Relaxed crystal structures

PbSO3 (P21/m), relaxed in r2SCAN:
{"group": "P2_1/m", "cell": {"a": 4.514, "b": 5.345, "c": 6.351, "beta": 105.87}, "sites": [["Pb", "2e", 0.1439, 0.25, 0.2777], ["S", "2e", 0.412, 0.25, 0.8262], ["O", "2e", 0.7625, 0.25, 0.8665], ["O", "4f", 0.301, 0.0243, 0.6743]]}

K4O(SO4) (I-4), relaxed in r2SCAN:
{"group": "I-4", "cell": {"a": 8.155, "c": 5.886}, "sites": [["K", "8g", 0.2104, 0.1426, 0.2122], ["S", "2c", 0, 0.5, 0.25], ["O", "2a", 0, 0, 0], ["O", "8g", 0.0185, 0.6469, 0.3974]]}

K4O(SO4) (C2), relaxed in r2SCAN:
{"group": "C2", "cell": {"a": 10.233, "b": 5.851, "c": 7.852, "beta": 124.01}, "sites": [["K", "4c", 0.1238, 0, 0.8462], ["K", "4c", 0.1766, 0.4616, 0.5169], ["S", "2a", 0, 0.4242, 0], ["O", "2b", 0, 0.1571, 0.5], ["O", "4c", 0.0499, 0.5698, 0.8914], ["O", "4c", 0.1333, 0.2758, 0.1519]]}

Na4O(SO4) (I-4), relaxed in r2SCAN:
{"group": "I-4", "cell": {"a": 7.881, "c": 4.682}, "sites": [["Na", "8g", 0.1987, 0.1076, 0.2498], ["S", "2c", 0, 0.5, 0.25], ["O", "2a", 0, 0, 0], ["O", "8g", -0.0632, 0.6403, 0.4333]]}

Pb2(SO3)(SO4) (Pm), relaxed in r2SCAN:
{"group": "Pm", "cell": {"a": 4.621, "b": 5.304, "c": 6.807, "beta": 104.32}, "sites": [["Pb", "1a", 0.144, 0, 0.295], ["Pb", "1b", 0.7009, 0.5, 0.7179], ["S", "1a", 0.1846, 0, 0.7993], ["S", "1b", 0.5932, 0.5, 0.2326], ["O", "1a", 0.8714, 0, 0.8159], ["O", "1a", 0.3885, 0, 1.0026], ["O", "2c", 0.2318, 0.2277, 0.6818], ["O", "1b", -0.0953, 0.5, 0.197], ["O", "2c", 0.5911, 0.2755, 0.3806]]}

Hg2(SO3)(SO4) (Pm), relaxed in r2SCAN:
{"group": "Pm", "cell": {"a": 4.753, "b": 6.538, "c": 4.868, "beta": 93.94}, "sites": [["Hg", "1a", 0, 0, 0], ["Hg", "1b", 0.4338, 0.5, 0.6514], ["S", "1a", 0.4911, 0, 0.5063], ["S", "1b", 0.9594, 0.5, 0.1068], ["O", "1a", 0.1824, 0, 0.5191], ["O", "1a", 0.559, 0, 0.2158], ["O", "1b", 0.9924, 0.5, 0.4173], ["O", "2c", 0.1401, 0.3221, 0.0066], ["O", "2c", 0.6201, 0.1809, 0.6563]]}

Cd2(SO3)(SO4) (Pm), relaxed in r2SCAN:
{"group": "Pm", "cell": {"a": 4.57, "b": 6.591, "c": 4.713, "beta": 95.56}, "sites": [["Cd", "1a", 0, 0, 0], ["Cd", "1b", 0.456, 0.5, 0.7296], ["S", "1a", 0.4958, 0, 0.5154], ["S", "1b", 0.9742, 0.5, 0.1373], ["O", "1a", 0.1738, 0, 0.525], ["O", "1a", 0.5595, 0, 0.2148], ["O", "1b", 1.009, 0.5, 0.4573], ["O", "2c", 0.1561, 0.322, 0.0388], ["O", "2c", 0.6292, 0.1803, 0.6684]]}

Ti(SO3)(SO4) (P3), relaxed in r2SCAN:
{"group": "P3", "cell": {"a": 4.909, "c": 6.62}, "sites": [["Ti", "1a", 0, 0, 0], ["S", "1b", "1/3", "2/3", 0.2614], ["S", "1c", "2/3", "1/3", 0.7412], ["O", "1b", "1/3", "2/3", 0.4766], ["O", "3d", 0.2705, 0.3577, 0.1775], ["O", "3d", 0.727, 0.6426, 0.839]]}

Sn(SO3)(SO4) (P3), relaxed in r2SCAN:
{"group": "P3", "cell": {"a": 4.838, "c": 7.04}, "sites": [["Sn", "1a", 0, 0, 0], ["S", "1b", "1/3", "2/3", 0.2577], ["S", "1c", "2/3", "1/3", 0.7421], ["O", "1b", "1/3", "2/3", 0.4593], ["O", "3d", 0.3044, 0.3644, 0.1787], ["O", "3d", 0.689, 0.634, 0.8329]]}

Ti(SO3)(SO4) (P-3), relaxed in r2SCAN:
{"group": "P-3", "cell": {"a": 4.946, "c": 12.557}, "sites": [["Ti", "2c", 0, 0, 0.2381], ["S", "2d", "1/3", "2/3", 0.3727], ["S", "2d", "2/3", "1/3", 0.0995], ["O", "2d", "1/3", "2/3", 0.4851], ["O", "6g", 0.2626, 0.3585, 0.3264], ["O", "6g", 0.7303, 0.6432, 0.1488]]}

Ti(SO3)(SO4) (R3), relaxed in r2SCAN:
{"group": "R3", "cell": {"a": 4.884, "c": 20.688}, "sites": [["Ti", "3a", 0, 0, 0], ["S", "3a", 0, 0, 0.7505], ["S", "3a", 0, 0, 0.2507], ["O", "3a", 0, 0, 0.8193], ["O", "9b", 0.7264, 0.6426, 0.0568], ["O", "9b", 0.2821, 0.3588, 0.9486]]}
